Relaxed structures: P6/mmm YCu5(10-10) on P4/mmm TiAlN2(001) [rock salt (100)]

3 cells of YCu5(10-10) on 7 of TiAlN2(001), with [1-21-3] along [120]; the film is strained by +2.2% and −2.6% in the plane and +0.4% along its normal. The learned potential PET-MAD placed the film on the substrate, for up to three pairs of terminations. DFT then relaxed up to 6 Å on each side of the interface, with the rest of the substrate held and the rest of the film rigid, and the same atoms of each slab alone.

The interface (21 Al, 45 Cu, 42 N, 21 Ti and 9 Y atoms), relaxed in r2SCAN+rVV10:
138
Lattice="2.9234 5.8468 0 -8.7701 2.9234 0 0 0 38.4" pbc="T T F"
N -1.466 1.462 7.307
N -7.313 4.385 7.307
N -4.39 4.386 7.307
N -1.466 4.386 7.307
N 1.457 4.386 7.307
N -4.39 7.309 7.307
N -1.466 7.309 7.307
Al 0 0.003 7.394
Al -5.847 2.926 7.394
Al -2.924 2.926 7.394
Al 0 2.926 7.394
Al -5.847 5.849 7.394
Al -2.924 5.849 7.394
Al 0 5.849 7.394
N -0.001 0 9.472
Ti -4.385 1.462 9.465
Ti -1.462 1.462 9.465
N -5.847 2.923 9.472
N -2.924 2.923 9.472
N -0.001 2.923 9.472
Ti -7.309 4.385 9.465
Ti -4.386 4.385 9.465
Ti -1.462 4.385 9.465
Ti 1.461 4.385 9.465
N -5.847 5.846 9.472
N -2.924 5.846 9.472
N -0.001 5.846 9.472
Ti -4.386 7.308 9.465
Al 0 0 11.55
N -4.385 1.462 11.55
N -1.462 1.462 11.55
Al -5.847 2.923 11.55
Al -2.923 2.923 11.55
Al 0 2.923 11.55
N -7.308 4.385 11.55
N -4.385 4.385 11.55
N -1.462 4.385 11.55
N 1.462 4.385 11.55
Al -5.847 5.847 11.55
Al -2.923 5.847 11.55
Al 0 5.847 11.55
N -4.385 7.308 11.55
N -5.845 2.921 13.624
N -2.923 2.923 13.625
N -0.001 2.925 13.624
Ti -1.46 4.388 13.646
Ti 1.459 4.387 13.645
N -5.847 5.848 13.623
N -2.924 5.845 13.62
N 0.001 5.848 13.62
Ti -4.382 7.305 13.645
Ti -1.463 7.304 13.646
N -5.846 8.768 13.623
Ti -1.462 1.46 13.65
Ti -7.308 4.385 13.653
Ti -4.385 4.386 13.65
N -1.459 1.462 15.721
N -7.308 4.384 15.715
N -4.387 4.384 15.721
N -1.461 4.39 15.725
N 1.462 4.388 15.725
N -4.384 7.304 15.725
N -1.462 7.302 15.725
Al -5.842 2.895 15.759
Al -2.923 2.922 15.77
Al -0.004 2.95 15.759
Al -2.917 5.842 15.791
Al -0.005 5.85 15.79
Al 2.911 5.824 15.763
Al -5.834 5.868 15.763
N -5.852 2.909 17.719
N -2.923 2.922 17.702
N 0.007 2.936 17.719
N -2.921 5.839 17.729
N -5.843 5.857 17.723
N -0.001 5.853 17.729
N -5.849 8.757 17.722
Ti -7.308 4.384 17.83
Ti -1.407 1.476 17.912
Ti -4.439 4.368 17.912
Ti -4.407 1.478 18.001
Ti -1.439 4.366 18.002
Ti 1.47 4.355 18.011
Ti -4.392 7.337 18.013
Cu -2.923 2.921 19.798
Cu -3.209 5.609 19.752
Cu 0.286 6.079 19.751
Cu -7.31 4.378 20.235
Cu 2.651 5.609 20.193
Cu -5.578 6.073 20.186
Cu -0.81 2.123 20.56
Cu -5.039 3.714 20.559
Cu -1.29 4.56 20.687
Cu -1.633 7.127 20.687
Cu 0.995 3.874 20.971
Cu -3.92 7.808 20.971
Y -3.47 5.266 22.505
Y 0.545 6.416 22.506
Cu -5.848 7.302 22.505
Cu -4.936 2.463 22.681
Cu -0.915 3.373 22.681
Y -7.309 4.38 22.779
Cu 0.995 3.97 24.049
Cu -3.923 7.712 24.049
Cu -2.926 2.917 24.089
Cu -0.733 2.187 24.772
Cu -5.118 3.648 24.772
Cu -1.22 4.623 24.772
Cu 2.678 5.597 24.772
Cu -5.605 6.084 24.772
Cu -1.707 7.059 24.772
Cu -7.311 4.379 25.496
Cu -3.413 5.353 25.496
Cu 0.485 6.328 25.496
Cu -0.49 0.967 26.913
Y -2.922 2.921 26.915
Y 0.975 3.895 26.915
Cu -5.362 4.865 26.913
Cu -1.464 5.839 26.913
Y -3.897 7.793 26.915
Cu -7.313 4.379 28.345
Cu -3.415 5.354 28.345
Cu 0.483 6.328 28.345
Cu -0.734 2.175 29.072
Cu -5.12 3.653 29.072
Cu -1.222 4.628 29.072
Cu 2.675 5.602 29.072
Cu -5.606 6.073 29.072
Cu -1.708 7.047 29.072
Cu -2.929 2.917 29.778
Cu 0.969 3.891 29.778
Cu -3.904 7.789 29.778
Cu -4.877 2.429 31.164
Cu -0.979 3.404 31.164
Y -7.31 4.378 31.159
Y -3.413 5.353 31.159
Y 0.485 6.327 31.159
Cu -5.851 7.301 31.164

The strained slab of P6/mmm YCu5(10-10) alone (45 Cu and 9 Y atoms), relaxed in r2SCAN+rVV10:
54
Lattice="2.9234 5.8468 0 -8.7701 2.9234 0 0 0 25.6" pbc="T T F"
Cu -7.315 4.375 7.19
Cu -3.417 5.349 7.19
Cu 0.481 6.323 7.19
Cu -0.729 2.14 7.86
Cu -5.131 3.685 7.86
Cu -1.233 4.66 7.86
Cu 2.665 5.634 7.86
Cu -5.601 6.038 7.86
Cu -1.703 7.013 7.86
Cu -2.93 2.913 8.337
Cu 0.968 3.888 8.339
Cu -3.904 7.785 8.34
Cu -4.877 2.427 9.914
Cu -0.981 3.401 9.914
Y -7.315 4.375 9.897
Y -3.418 5.348 9.897
Y 0.481 6.324 9.897
Cu -5.853 7.299 9.914
Cu -2.928 2.913 11.36
Cu 0.969 3.888 11.359
Cu -3.902 7.786 11.358
Cu -0.735 2.183 12.053
Cu -5.121 3.645 12.053
Cu -1.223 4.62 12.053
Cu 2.675 5.594 12.053
Cu -5.608 6.081 12.053
Cu -1.71 7.056 12.053
Cu -7.313 4.376 12.777
Cu -3.415 5.35 12.777
Cu 0.483 6.325 12.777
Cu -0.492 0.964 14.193
Y -2.925 2.917 14.195
Y 0.973 3.892 14.195
Cu -5.364 4.861 14.193
Cu -1.467 5.836 14.193
Y -3.899 7.79 14.195
Cu -7.315 4.376 15.626
Cu -3.417 5.351 15.626
Cu 0.48 6.325 15.626
Cu -0.737 2.172 16.352
Cu -5.123 3.65 16.352
Cu -1.225 4.624 16.352
Cu 2.673 5.599 16.352
Cu -5.609 6.07 16.352
Cu -1.711 7.044 16.352
Cu -2.932 2.914 17.058
Cu 0.966 3.888 17.058
Cu -3.906 7.786 17.058
Cu -4.879 2.426 18.445
Cu -0.981 3.4 18.445
Y -7.313 4.375 18.439
Y -3.415 5.349 18.439
Y 0.483 6.324 18.439
Cu -5.854 7.298 18.445

The interface (21 Al, 45 Cu, 42 N, 21 Ti and 9 Y atoms), relaxed in r2SCAN+rVV10:
138
Lattice="2.9234 5.8468 0 -8.7701 2.9234 0 0 0 38.4" pbc="T T F"
N -1.466 1.462 7.006
N -7.313 4.385 7.006
N -4.39 4.386 7.006
N -1.466 4.386 7.006
N 1.457 4.386 7.006
N -4.39 7.309 7.006
N -1.466 7.309 7.006
Al 0 0.003 7.093
Al -5.847 2.926 7.093
Al -2.924 2.926 7.093
Al 0 2.926 7.093
Al -5.847 5.849 7.093
Al -2.924 5.849 7.093
Al 0 5.849 7.093
N -0.001 0 9.171
Ti -4.385 1.462 9.165
Ti -1.462 1.462 9.165
N -5.847 2.923 9.171
N -2.924 2.923 9.171
N -0.001 2.923 9.171
Ti -7.309 4.385 9.165
Ti -4.386 4.385 9.165
Ti -1.462 4.385 9.165
Ti 1.461 4.385 9.165
N -5.847 5.846 9.171
N -2.924 5.846 9.171
N -0.001 5.846 9.171
Ti -4.386 7.308 9.165
Al 0 0 11.249
N -4.385 1.462 11.249
N -1.462 1.462 11.249
Al -5.847 2.923 11.249
Al -2.923 2.923 11.249
Al 0 2.923 11.249
N -7.308 4.385 11.249
N -4.385 4.385 11.249
N -1.462 4.385 11.249
N 1.462 4.385 11.249
Al -5.847 5.847 11.249
Al -2.923 5.847 11.249
Al 0 5.847 11.249
N -4.385 7.308 11.249
N -0.004 0.004 13.339
Ti -4.379 1.461 13.348
N -5.852 2.928 13.334
N -2.925 2.922 13.315
N 0 2.923 13.308
Ti -7.312 4.405 13.346
Ti -4.386 4.385 13.336
Ti -1.459 4.364 13.345
N -5.846 5.848 13.314
N -2.919 5.842 13.334
N 0.003 5.842 13.34
Ti -4.392 7.309 13.349
Ti -1.453 1.47 13.351
Ti 1.453 4.376 13.351
N -4.365 1.469 15.383
N -1.45 1.483 15.442
Al -5.837 2.985 15.422
N -1.467 4.34 15.442
N -7.304 4.428 15.444
N -4.386 4.385 15.437
N 1.449 4.361 15.442
Al -2.936 5.785 15.419
N -4.407 7.303 15.386
Al -0.012 0.036 15.457
Al -2.902 2.918 15.505
Al -0.001 2.922 15.547
Al 0.012 5.809 15.453
Al -5.87 5.852 15.507
N -8.741 2.934 17.404
N -5.832 2.919 17.384
N -0.031 5.834 17.398
N -2.937 5.852 17.379
Ti -1.504 7.247 17.401
Ti -4.338 7.367 17.41
N -2.967 2.867 17.551
N -5.807 5.902 17.554
Ti -1.457 1.413 17.658
N -0.003 2.922 17.654
Ti -7.267 4.396 17.717
Ti -4.386 4.389 17.691
Ti -1.508 4.373 17.712
Ti 1.451 4.432 17.655
Y -3.49 2.245 20.131
Cu -6.362 3.809 20.115
Cu -2.463 4.978 20.101
Cu 1.437 5.851 20.087
Y -5.32 6.55 20.134
Y -0.015 2.929 20.213
Cu -0.547 5.483 21.541
Cu -8.28 3.303 21.554
Cu -4.41 4.393 21.587
Cu -1.678 1.238 22.26
Cu -6.081 2.658 22.261
Cu -2.183 3.717 22.307
Cu 1.621 4.621 22.263
Cu -6.636 5.069 22.311
Cu -2.743 6.127 22.255
Cu -3.9 1.945 22.965
Cu -4.925 6.84 22.97
Cu -0.027 2.927 23.056
Cu -1.984 2.439 24.43
Y -8.309 3.403 24.426
Y -4.411 4.392 24.418
Y -0.516 5.381 24.421
Cu -6.842 6.345 24.432
Cu -2.95 7.314 24.421
Cu -3.925 1.956 25.854
Cu -0.028 2.93 25.854
Cu -4.9 6.828 25.854
Cu -1.733 1.225 26.577
Cu -6.118 2.687 26.577
Cu -2.22 3.661 26.577
Cu 1.678 4.636 26.577
Cu -6.605 5.123 26.577
Cu -2.708 6.097 26.577
Cu -8.311 3.417 27.272
Cu -4.413 4.391 27.272
Cu -0.515 5.366 27.272
Y -3.931 1.954 28.747
Y -0.033 2.929 28.747
Cu -6.364 3.906 28.712
Cu -2.466 4.881 28.712
Cu 1.432 5.855 28.712
Y -4.906 6.826 28.747
Cu -8.315 3.416 30.286
Cu -4.417 4.391 30.286
Cu -0.519 5.365 30.286
Cu -1.744 1.266 30.78
Cu -6.115 2.642 30.781
Cu -2.217 3.617 30.781
Cu 1.68 4.591 30.781
Cu -6.616 5.164 30.78
Cu -2.718 6.139 30.78
Cu -3.93 1.954 31.473
Cu -0.033 2.929 31.473
Cu -4.905 6.827 31.473

The strained slab of P6/mmm YCu5(10-10) alone (45 Cu and 9 Y atoms), relaxed in r2SCAN+rVV10:
54
Lattice="2.9234 5.8468 0 -8.7701 2.9234 0 0 0 25.6" pbc="T T F"
Y -3.932 1.953 7.168
Y -0.033 2.928 7.168
Cu -6.367 3.904 7.151
Cu -2.469 4.88 7.151
Cu 1.428 5.854 7.151
Y -4.907 6.826 7.168
Cu -4.418 4.39 8.55
Cu -8.316 3.416 8.551
Cu -0.52 5.364 8.55
Cu -1.742 1.241 9.234
Cu -6.119 2.669 9.235
Cu -2.222 3.644 9.235
Cu 1.676 4.619 9.236
Cu -6.614 5.139 9.235
Cu -2.717 6.113 9.235
Cu -3.931 1.955 9.965
Cu -0.033 2.93 9.965
Cu -4.905 6.828 9.965
Cu -1.981 2.442 11.406
Y -8.314 3.417 11.416
Y -4.416 4.391 11.416
Y -0.519 5.366 11.416
Cu -6.853 6.339 11.406
Cu -2.955 7.314 11.406
Cu -3.929 1.955 12.83
Cu -0.032 2.929 12.83
Cu -4.904 6.827 12.83
Cu -1.737 1.224 13.553
Cu -6.122 2.686 13.553
Cu -2.224 3.66 13.553
Cu 1.674 4.635 13.553
Cu -6.609 5.122 13.553
Cu -2.712 6.096 13.553
Cu -8.315 3.416 14.249
Cu -4.417 4.391 14.249
Cu -0.519 5.365 14.249
Y -3.935 1.953 15.723
Y -0.037 2.928 15.723
Cu -6.368 3.905 15.688
Cu -2.47 4.88 15.688
Cu 1.428 5.854 15.688
Y -4.91 6.826 15.723
Cu -8.319 3.416 17.262
Cu -4.421 4.39 17.262
Cu -0.523 5.365 17.262
Cu -1.748 1.266 17.756
Cu -6.119 2.642 17.757
Cu -2.221 3.616 17.757
Cu 1.676 4.591 17.757
Cu -6.62 5.164 17.756
Cu -2.722 6.138 17.756
Cu -3.934 1.954 18.449
Cu -0.037 2.928 18.449
Cu -4.909 6.826 18.449

The interface (21 Al, 45 Cu, 42 N, 21 Ti and 9 Y atoms), relaxed in r2SCAN+rVV10:
138
Lattice="2.9234 5.8468 0 -8.7701 2.9234 0 0 0 38.4" pbc="T T F"
Ti -1.467 1.46 7.142
N -5.852 2.923 7.092
N -2.929 2.923 7.092
N -0.005 2.923 7.092
Ti -7.314 4.384 7.142
Ti -4.39 4.384 7.142
Ti -1.467 4.384 7.142
Ti 1.457 4.384 7.142
N -5.852 5.846 7.092
N -2.929 5.846 7.092
N -0.005 5.846 7.092
N 2.918 5.846 7.092
Ti -4.39 7.307 7.142
Ti -1.467 7.307 7.142
Al 0 0 9.149
N -4.386 1.462 9.149
N -1.463 1.462 9.149
Al -5.846 2.923 9.149
Al -2.923 2.924 9.149
Al 0 2.924 9.149
N -7.31 4.385 9.149
N -4.386 4.385 9.149
N -1.463 4.385 9.149
N 1.46 4.385 9.149
Al -5.846 5.847 9.149
Al -2.923 5.847 9.149
Al 0 5.847 9.149
N -4.386 7.308 9.149
N 0 0 11.229
Ti -4.385 1.462 11.229
Ti -1.462 1.462 11.229
N -5.847 2.923 11.229
N -2.923 2.923 11.229
N 0 2.923 11.229
Ti -7.308 4.385 11.229
Ti -4.385 4.385 11.229
Ti -1.462 4.385 11.229
Ti 1.462 4.385 11.229
N -5.847 5.847 11.229
N -2.923 5.847 11.229
N 0 5.847 11.229
Ti -4.385 7.308 11.229
Al -0.017 0.027 13.335
N -1.462 1.462 13.336
Al -5.846 2.924 13.312
Al -2.905 2.897 13.337
N -7.319 4.396 13.322
N -4.381 4.38 13.3
N -1.453 4.378 13.317
N 1.453 4.393 13.316
Al -2.909 5.842 13.347
Al -5.86 5.851 13.346
N -4.387 7.313 13.299
N -1.451 7.298 13.324
Al -0.002 2.915 13.354
Al 0.002 5.856 13.354
N -5.846 2.924 15.322
N -2.933 5.842 15.335
N -5.836 5.852 15.329
N -0.006 0.01 15.376
N -2.916 2.914 15.384
N 0.009 2.926 15.424
Ti -4.402 4.301 15.392
N -0.007 5.846 15.426
Ti -4.366 7.393 15.391
Ti -4.355 1.483 15.506
Ti -1.446 4.344 15.461
Ti -7.338 4.364 15.505
Ti 1.448 4.43 15.457
Ti -1.46 1.462 15.583
Al -2.987 5.821 17.277
Al -5.782 5.873 17.265
N 1.539 4.346 17.479
N -4.394 4.438 17.471
N -1.534 4.425 17.479
N -4.379 7.256 17.467
N -7.173 4.471 17.572
N -1.595 7.231 17.581
N -1.456 1.462 17.652
Al 0.048 2.974 17.755
Al -0.04 5.798 17.761
Al -5.851 2.927 17.871
Al -2.933 3.052 17.851
Al -5.837 8.636 17.864
Cu 0.02 4.406 20.01
Y -6.655 5.173 20.039
Y -2.075 6.563 20.047
Y -1.447 1.478 20.128
Cu -3.838 3.396 20.107
Cu -4.864 8.337 20.1
Cu -5.819 2.951 21.505
Cu -1.952 4.005 21.535
Cu 2.015 4.806 21.52
Cu 0.228 3.182 22.188
Cu -4.152 4.686 22.165
Cu -0.163 5.635 22.189
Cu -4.556 7.06 22.174
Cu -3.612 2.24 22.274
Cu -8.029 3.655 22.27
Cu -6.325 5.404 22.89
Cu -2.383 6.334 22.898
Cu -1.432 1.489 22.988
Y -5.819 2.947 24.332
Cu 0.524 1.993 24.374
Y -1.924 3.933 24.373
Y 1.98 4.883 24.366
Cu -4.355 5.869 24.356
Cu -0.461 6.824 24.375
Cu -1.431 1.485 25.794
Cu -6.303 5.383 25.794
Cu -2.405 6.357 25.794
Cu -3.623 2.216 26.518
Cu 0.275 3.19 26.518
Cu -8.008 3.678 26.518
Cu -4.11 4.652 26.518
Cu -0.213 5.627 26.518
Cu -4.598 7.088 26.518
Cu -5.816 2.946 27.213
Cu -1.918 3.921 27.213
Cu 1.98 4.895 27.213
Y -1.436 1.484 28.688
Cu -3.869 3.436 28.653
Cu 0.029 4.41 28.653
Y -6.308 5.381 28.688
Y -2.411 6.356 28.688
Cu -4.843 8.308 28.653
Cu -5.82 2.946 30.227
Cu -1.922 3.92 30.227
Cu 1.976 4.895 30.227
Cu -3.62 2.172 30.722
Cu 0.277 3.146 30.722
Cu -8.019 3.719 30.721
Cu -4.121 4.694 30.721
Cu -0.223 5.668 30.721
Cu -4.595 7.044 30.722
Cu -1.435 1.484 31.414
Cu -6.308 5.382 31.414
Cu -2.41 6.356 31.414
